Relaxed surfaces of HgLi2Cl4 (Fd-3m)

Miller indices refer to the conventional cell with roughly a = 10.6 Å. A slab's termination, or an adsorbate's site, needn't be the most stable one. Unless it was free, the lattice is the bulk crystal's, which may come from another functional.

A (311) slab (64 Cl, 16 Hg and 32 Li atoms), relaxed in r2SCAN+rVV10:
112
Lattice="13.0156 0 0 4.3385 14.3893 0 0 0 26.9569" pbc="T T F"
Cl 7.568 1.435 7.405
Cl 10.747 12.375 7.353
Cl 1.502 1.717 7.557
Cl 8.853 5.123 7.725
Cl 9.851 8.454 7.71
Li 7.97 7.195 7.839
Cl 3.616 8.815 7.775
Cl 2.458 5.213 8.094
Cl 4.416 12.614 8.073
Li 12.072 13.817 8.564
Hg 12.509 1.652 8.723
Li 10.724 6.249 8.727
Li 3.293 3.135 8.846
Li 5.191 10.491 8.772
Li 6.461 13.682 8.781
Li 4.214 6.471 8.938
Hg 14.594 9.35 8.925
Hg 9.841 10.719 8.868
Hg 7.702 3.179 9.044
Cl 4.209 0.705 9.131
Cl 6.358 7.855 9.315
Cl 13.923 11.661 9.395
Cl 10.529 0.677 9.513
Cl 11.988 4.238 9.485
Cl 12.913 7.659 9.483
Cl 7.396 11.445 9.453
Cl 5.407 4.263 9.642
Li 14.114 5.408 10
Li 16.144 12.778 10.062
Cl 11.947 14.085 10.931
Cl 9.923 6.736 11.001
Cl 4.276 10.673 11.02
Cl 5.349 14.039 10.993
Cl 2.316 3.384 11.114
Cl 3.24 6.722 11.138
Cl 10.853 10.389 11.161
Cl 8.739 3.273 11.321
Hg 5.149 0.512 11.365
Hg 7.585 7.505 11.523
Li 10.916 4.456 11.729
Li 12.863 11.825 11.711
Li 11.889 8.153 11.768
Li 6.495 11.794 11.803
Li 9.616 1.021 11.925
Li 4.426 4.553 11.951
Cl 14.953 13.151 12.331
Cl 12.887 5.88 12.363
Hg 1.154 1.658 12.547
Hg 3.268 8.847 12.497
Cl 13.874 9.57 12.539
Cl 11.755 2.297 12.745
Cl 8.55 12.973 12.72
Cl 7.511 9.666 12.765
Cl 5.463 2.431 12.918
Cl 6.434 5.759 12.899
Li 9.706 10.782 13.373
Li 7.648 3.607 13.584
Cl 11.891 11.958 14.039
Cl 10.92 8.63 14.058
Cl 8.804 1.417 14.237
Cl 9.843 4.723 14.192
Cl 5.599 12.093 14.212
Cl 3.48 4.82 14.418
Hg 16.201 12.731 14.41
Hg 14.087 5.542 14.459
Cl 2.401 1.238 14.626
Cl 4.467 8.509 14.594
Li 12.928 9.837 15.005
Li 7.739 13.368 15.031
Li 4.492 2.564 15.246
Li 10.859 2.596 15.154
Li 5.465 6.237 15.189
Li 6.438 9.933 15.228
Hg 9.769 6.884 15.434
Cl 8.615 11.116 15.636
Hg 12.205 13.877 15.592
Cl 6.501 4 15.796
Cl 14.115 7.667 15.819
Cl 15.038 11.006 15.843
Cl 13.078 3.716 15.937
Cl 5.407 0.304 16.025
Cl 12.005 0.35 15.964
Cl 7.431 7.653 15.956
Li 1.21 1.611 16.895
Li 3.24 8.981 16.957
Cl 11.947 10.126 17.315
Cl 6.825 13.712 17.444
Cl 9.958 2.945 17.504
Cl 4.442 6.731 17.474
Cl 5.367 10.152 17.472
Cl 3.431 2.728 17.562
Cl 10.997 6.534 17.642
Cl 13.145 13.684 17.826
Hg 9.652 11.21 17.913
Hg 2.76 5.039 18.032
Li 13.14 7.918 18.019
Hg 7.513 3.67 18.089
Li 14.061 11.255 18.111
Li 10.893 0.708 18.176
Li 12.163 3.899 18.185
Li 6.63 8.14 18.23
Hg 4.845 12.737 18.234
Li 5.282 0.572 18.393
Cl 12.938 1.775 18.884
Cl 14.897 9.176 18.863
Li 9.384 7.195 19.118
Cl 13.738 5.575 19.182
Cl 7.504 5.935 19.247
Cl 8.501 9.267 19.232
Cl 15.852 12.672 19.4
Cl 6.607 2.014 19.604
Cl 9.786 12.955 19.552

A (100) slab (32 Cl, 8 Hg and 16 Li atoms), relaxed in r2SCAN+rVV10 with the first 26 atoms held:
56
Lattice="7.5146 0 0 0 15.0291 0 0 0 24.7672" pbc="T T F"
Cl 3.757 0.168 10.936
Cl 3.757 3.589 10.936
Cl 3.757 7.683 10.936
Cl 3.757 11.104 10.936
Li 1.879 1.879 11.055
Li 5.636 1.879 11.055
Li 1.879 9.393 11.055
Li 5.636 9.393 11.055
Cl 0 0.168 11.174
Cl 0 3.589 11.174
Cl 0 7.683 11.174
Cl 0 11.104 11.174
Hg 3.757 5.636 12.384
Hg 3.757 13.15 12.384
Cl 1.71 1.879 13.593
Cl 5.804 1.879 13.593
Cl 1.71 9.393 13.593
Cl 5.804 9.393 13.593
Li 0 0 13.712
Li 0 3.757 13.712
Li 0 7.515 13.712
Li 0 11.272 13.712
Cl 1.71 5.636 13.831
Cl 5.804 5.636 13.831
Cl 1.71 13.15 13.831
Cl 5.804 13.15 13.831
Cl 5.645 12.754 8
Cl 1.866 13.545 8.005
Cl 5.469 5.385 8.207
Cl 2.034 5.875 8.208
Cl 1.855 9.788 8.243
Cl 5.661 1.482 8.256
Cl 2.098 2.037 8.436
Cl 5.415 9.227 8.431
Hg 0.091 0.083 8.538
Li 3.597 0.216 8.558
Li 3.446 4.032 8.618
Li 4.053 7.235 8.621
Li 3.916 11.047 8.56
Hg 7.415 11.176 8.556
Hg 7.504 5.651 9.674
Hg 3.759 9.396 15.073
Hg 3.756 1.883 15.228
Li 1.957 6.071 16.171
Li 5.557 6.071 16.171
Cl 0 7.305 16.244
Cl -0.001 11.452 16.234
Li 1.946 12.702 16.159
Li 5.567 12.702 16.159
Hg 7.514 1.858 16.542
Cl 3.758 4.015 16.461
Cl 0 4.14 16.536
Cl 3.758 14.791 16.466
Cl 0 14.607 16.581
Cl 3.757 7.458 16.686
Cl 3.757 11.334 16.685

A (310) slab (56 Cl, 14 Hg and 28 Li atoms), relaxed in r2SCAN+rVV10 with the first 36 atoms held:
98
Lattice="10.6272 0 0 0 16.8031 0 0 0 26.0526" pbc="T T F"
Cl 10.508 7.486 11.196
Cl 5.433 15.888 11.196
Hg 6.642 3.361 11.346
Li 7.97 7.561 11.346
Hg 9.299 11.762 11.346
Li 7.97 15.963 11.346
Cl 5.433 7.637 11.496
Cl 10.508 16.038 11.496
Cl 2.538 1.831 12.111
Cl 2.776 10.232 12.111
Li 0 1.68 12.186
Li 5.314 10.082 12.186
Cl 8.089 1.53 12.261
Cl 7.851 9.931 12.261
Cl 0.119 4.126 12.876
Cl 5.195 12.527 12.876
Hg 3.985 0 13.026
Li 2.657 4.201 13.026
Hg 1.328 8.402 13.026
Li 2.657 12.602 13.026
Cl 5.195 4.276 13.177
Cl 0.119 12.678 13.177
Cl 7.851 6.872 13.791
Cl 8.089 15.273 13.791
Cl 2.776 6.571 13.942
Li 5.314 6.721 13.866
Cl 2.538 14.972 13.942
Li 0 15.123 13.866
Cl 10.508 0.765 14.556
Cl 5.433 9.166 14.556
Li 7.97 0.84 14.707
Hg 9.299 5.041 14.707
Li 7.97 9.242 14.707
Hg 6.642 13.442 14.707
Cl 5.433 0.915 14.857
Cl 10.508 9.317 14.857
Cl 7.684 3.578 6.708
Cl 8.112 12.105 6.819
Cl 5.597 6.277 7.553
Li 10.221 12.407 7.713
Cl 10.453 14.63 7.746
Li 7.938 5.744 7.966
Cl 10.371 5.864 8.027
Cl 5.523 14.54 8.022
Li 7.868 14.629 8.086
Hg 8.916 2.5 8.351
Hg 7.177 10.595 8.465
Cl 2.879 0.344 8.644
Cl 2.499 8.57 8.748
Li 0.183 7.986 8.847
Cl 7.922 0.116 8.937
Cl 8.193 8.416 8.866
Li 5.378 16.757 8.902
Cl 5.308 2.524 9.405
Hg 4.166 6.704 9.443
Cl 0.104 10.91 9.379
Hg 1.432 15.407 9.599
Cl 5.145 11.037 9.749
Cl 0.179 2.512 9.81
Li 2.972 2.509 9.822
Li 2.562 10.711 9.797
Li 0.123 5.102 10.249
Li 5.135 13.597 10.155
Cl 7.865 13.536 10.332
Cl 8.093 5.18 10.395
Cl 2.631 4.937 10.496
Cl 2.665 13.323 10.45
Cl 2.665 3.48 15.602
Cl 2.631 11.866 15.557
Cl 7.865 3.267 15.72
Cl 8.093 11.623 15.658
Li 0.123 11.701 15.803
Li 5.135 3.206 15.898
Cl 0.179 14.291 16.242
Li 2.972 14.294 16.23
Cl 5.145 5.767 16.304
Li 2.562 6.092 16.255
Hg 1.432 1.396 16.453
Hg 4.166 10.099 16.609
Cl 5.308 14.279 16.648
Cl 0.104 5.893 16.673
Cl 7.922 16.687 17.115
Li 5.378 0.047 17.15
Cl 8.193 8.388 17.187
Li 0.183 8.818 17.206
Cl 2.499 8.233 17.304
Cl 2.879 16.459 17.409
Hg 7.177 6.208 17.588
Hg 8.916 14.303 17.701
Li 7.868 2.174 17.967
Cl 5.523 2.263 18.031
Cl 10.371 10.939 18.026
Li 7.938 11.059 18.087
Cl 10.453 2.173 18.307
Li 10.221 4.396 18.339
Cl 5.597 10.526 18.5
Cl 8.112 4.698 19.233
Cl 7.684 13.225 19.344

A (210) slab (40 Cl, 10 Hg and 20 Li atoms), relaxed in r2SCAN+rVV10 with the first 23 atoms held:
70
Lattice="10.6272 0 0 -5.3136 11.8816 0 0 0 26.2343" pbc="T T F"
Hg 3.985 6.535 11.282
Cl 0.119 10.64 11.716
Cl 8.089 4.912 11.823
Cl 2.538 4.593 11.929
Li 0 4.753 11.876
Li 2.657 10.693 11.876
Cl 5.195 10.747 12.035
Hg 6.642 2.97 12.47
Cl -0.119 7.076 12.904
Cl 2.538 1.348 13.011
Cl 8.089 1.029 13.117
Li 0 1.188 13.064
Li -2.657 7.129 13.064
Cl 5.433 7.182 13.223
Hg -1.328 11.287 13.658
Cl 0.119 3.511 14.093
Cl 2.776 9.665 14.199
Li 2.657 3.564 14.252
Cl -2.776 9.346 14.305
Li 5.314 9.505 14.252
Cl 5.195 3.618 14.412
Hg 1.328 7.723 14.846
Cl 5.195 11.828 15.281
Cl 2.831 7.465 6.669
Cl 5.046 9.801 7.949
Cl 7.653 3.995 8.12
Hg 1.754 6.061 8.192
Li 2.651 9.375 8.254
Cl 2.805 3.723 8.39
Cl 0.224 9.498 8.351
Li 5.142 3.998 8.688
Cl 5.397 6.243 9.234
Cl 2.825 0.181 9.457
Hg 8.614 2.234 9.452
Li -0.175 11.481 9.485
Cl 2.475 11.828 9.522
Cl -0.192 5.915 9.631
Li 7.755 6.093 9.672
Hg -4.174 10.206 9.858
Cl 5.282 2.372 10.431
Li -0.134 8.453 10.442
Li 2.671 2.35 10.522
Cl 2.507 8.442 10.587
Cl -2.609 8.269 10.718
Cl 0.046 2.434 10.804
Cl -2.659 6.1 15.518
Li 2.691 11.828 15.466
Cl 5.483 0.03 15.552
Li 5.5 5.705 15.674
Cl 2.749 5.846 15.663
Hg -1.23 4.096 16.127
Cl 5.519 8.265 16.491
Li -2.518 8.566 16.511
Cl 2.756 2.3 16.578
Cl 7.876 2.186 16.652
Cl -0.113 8.298 16.923
Li 5.336 2.443 17.171
Hg 1.123 0.509 17.465
Li 2.761 4.391 17.681
Cl 2.559 10.508 17.685
Cl 5.076 4.737 17.81
Li -0.148 11.022 17.75
Cl -2.523 10.486 17.914
Hg 3.654 8.182 17.958
Cl 0.265 4.526 18.12
Li 0.409 6.741 18.513
Li 7.986 0.846 18.704
Cl 5.671 1.002 19.016
Cl -0.347 0.971 19.336
Cl 2.421 7.014 19.606

A (110) slab (24 Cl, 6 Hg and 12 Li atoms), relaxed in r2SCAN+rVV10:
42
Lattice="7.5146 0 0 0 10.6272 0 0 0 25.7482" pbc="T T F"
Cl 5.636 0.35 6.962
Cl 5.636 4.998 7.352
Li 5.636 2.654 7.457
Hg 5.636 9.392 8.796
Li 4.133 5.457 9.097
Li 7.139 5.457 9.097
Cl 0.068 7.811 9.097
Cl 3.689 7.811 9.097
Cl 3.899 2.798 9.177
Cl 7.373 2.798 9.177
Hg 1.879 1.71 9.962
Cl 1.879 5.331 10.629
Li 1.879 7.85 10.715
Cl 5.636 5.109 10.97
Cl 5.636 0.055 11.137
Li 5.636 2.584 11.112
Cl 1.879 10.306 11.213
Cl 0.004 2.499 12.874
Cl 3.753 2.499 12.874
Hg 1.879 4.359 12.874
Hg 5.636 6.818 12.874
Cl 0.283 7.929 12.874
Cl 3.474 7.929 12.874
Li 3.87 10.446 12.874
Li 7.402 10.446 12.874
Cl 1.879 10.306 14.535
Cl 5.636 0.055 14.612
Li 5.636 2.584 14.636
Cl 5.636 5.109 14.779
Li 1.879 7.85 15.033
Cl 1.879 5.331 15.119
Hg 1.879 1.71 15.786
Cl 3.899 2.798 16.571
Cl 7.373 2.798 16.571
Li 4.133 5.457 16.651
Li 7.139 5.457 16.651
Cl 0.068 7.811 16.651
Cl 3.689 7.811 16.651
Hg 5.636 9.392 16.952
Li 5.636 2.654 18.291
Cl 5.636 4.998 18.396
Cl 5.636 0.35 18.786

A (210) slab (40 Cl, 10 Hg and 20 Li atoms), relaxed in r2SCAN+rVV10 with the first 22 atoms held:
70
Lattice="10.6272 0 0 -5.3136 11.8816 0 0 0 26.1279" pbc="T T F"
Hg 6.642 2.97 11.282
Cl -0.119 7.076 11.716
Cl 2.538 1.348 11.823
Cl 8.089 1.029 11.929
Li 0 1.188 11.876
Li -2.657 7.129 11.876
Cl 5.433 7.182 12.035
Hg -1.328 11.287 12.47
Cl 0.119 3.511 12.904
Cl 2.776 9.665 13.011
Li 2.657 3.564 13.064
Cl -2.776 9.346 13.117
Li 5.314 9.505 13.064
Cl 5.195 3.618 13.223
Hg 1.328 7.723 13.658
Cl 5.195 11.828 14.093
Cl 7.851 6.1 14.199
Li 7.97 0 14.252
Cl 2.776 5.781 14.305
Li 5.314 5.941 14.252
Cl 5.433 0.053 14.412
Hg -1.328 4.159 14.846
Cl 7.645 3.764 6.664
Cl 0.012 9.806 7.253
Li 2.236 9.829 7.574
Cl 5.507 6.307 7.794
Cl 2.783 0.557 8.089
Hg 9.058 2.78 8.18
Li 7.882 5.855 8.189
Cl -0.309 5.908 8.287
Li 5.503 0.046 8.399
Cl 8.002 0.085 8.375
Li -0.005 8.165 9.027
Cl 5.33 2.426 9.214
Hg -3.177 10.535 9.341
Cl 2.557 8.464 9.449
Cl -2.6 8.219 9.576
Cl 0.191 2.392 9.66
Li 3.03 2.461 9.709
Hg 4.333 6.541 9.876
Li 0.195 5.025 10.445
Cl 8.044 4.915 10.531
Cl 0.061 10.681 10.51
Li 2.715 10.726 10.593
Cl 2.673 4.689 10.652
Cl 5.341 10.751 10.797
Cl 5.352 8.143 15.432
Cl 2.606 2.536 15.491
Cl -0.185 8.429 15.524
Li -2.922 8.645 15.47
Cl 7.948 2.207 15.552
Li 5.042 1.999 15.727
Hg 1.07 0.537 16.221
Cl 5.174 4.426 16.392
Li 2.603 4.8 16.445
Cl 2.893 10.894 16.575
Cl -2.6 10.629 16.753
Cl 0.135 5.02 16.867
Li -0.164 10.775 17.219
Hg 2.939 8.661 17.281
Hg 6.791 5.669 17.543
Li -0.265 7.353 17.63
Cl 5.445 1.092 17.834
Li 7.689 1.58 17.899
Cl -0.223 1.293 18.213
Cl 3.143 6.491 18.158
Cl -2.575 7.511 18.2
Li -0.561 3.52 18.487
Cl 0.607 9.122 18.768
Cl 7.893 3.713 19.016

A (100) slab (48 Cl, 12 Hg and 24 Li atoms), relaxed in r2SCAN+rVV10 with the first 30 atoms held:
84
Lattice="7.5146 0 0 0 15.0291 0 0 0 30.0808" pbc="T T F"
Hg 3.757 5.636 12.384
Hg 3.757 13.15 12.384
Cl 1.71 1.879 13.593
Cl 5.804 1.879 13.593
Cl 1.71 9.393 13.593
Cl 5.804 9.393 13.593
Li 0 0 13.712
Li 0 3.757 13.712
Li 0 7.515 13.712
Li 0 11.272 13.712
Cl 1.71 5.636 13.831
Cl 5.804 5.636 13.831
Cl 1.71 13.15 13.831
Cl 5.804 13.15 13.831
Hg 3.757 1.879 15.04
Hg 3.757 9.393 15.04
Cl 0 3.925 16.25
Cl 0 7.346 16.25
Cl 0 11.44 16.25
Cl 0 14.861 16.25
Li 1.879 5.636 16.369
Li 5.636 5.636 16.369
Li 1.879 13.15 16.369
Li 5.636 13.15 16.369
Cl 3.757 3.925 16.488
Cl 3.757 7.346 16.488
Cl 3.757 11.44 16.488
Cl 3.757 14.861 16.488
Hg 0 1.879 17.697
Hg 0 9.393 17.697
Cl 5.62 12.752 7.966
Cl 1.893 13.57 7.963
Cl 5.686 1.481 8.191
Cl 5.449 5.416 8.175
Cl 2.063 5.87 8.175
Cl 1.826 9.811 8.183
Cl 2.133 2.06 8.438
Cl 5.375 9.23 8.438
Hg 0.116 0.103 8.467
Hg 7.395 11.186 8.468
Li 3.623 0.234 8.564
Li 3.886 11.058 8.563
Li 3.482 4.033 8.67
Li 4.033 7.254 8.668
Hg 0.001 5.632 9.581
Cl 3.82 0.175 10.935
Cl 3.696 11.097 10.935
Li 1.871 1.895 11.036
Cl 3.851 3.56 10.975
Cl 3.668 7.713 10.976
Li 5.647 9.377 11.032
Cl 0.067 0.138 11.117
Li 5.769 1.818 11.113
Cl 0.038 3.624 11.13
Cl 7.48 7.645 11.126
Li 1.749 9.451 11.115
Cl 7.45 11.131 11.117
Li 3.757 0.112 18.869
Cl 1.987 5.637 18.917
Cl 5.528 5.637 18.917
Li 3.757 11.163 18.866
Cl 2.064 1.872 19.102
Cl 5.451 1.872 19.102
Cl 2.064 9.404 19.101
Cl 5.45 9.404 19.101
Cl 2.082 13.152 19.131
Cl 5.432 13.152 19.131
Li 3.757 3.901 19.281
Li 3.757 7.374 19.277
Hg 0 5.637 20.499
Hg 0 13.151 20.728
Li 1.83 2.251 21.477
Li 5.684 2.251 21.477
Li 1.832 9.022 21.476
Li 5.682 9.022 21.476
Cl 3.757 3.578 21.621
Cl 3.757 7.693 21.619
Cl 0 0.303 21.827
Cl 0 10.97 21.826
Hg 3.757 13.149 21.794
Cl 3.757 0.409 21.931
Cl 3.757 10.86 21.941
Cl 0 3.644 22
Cl 0 7.63 22
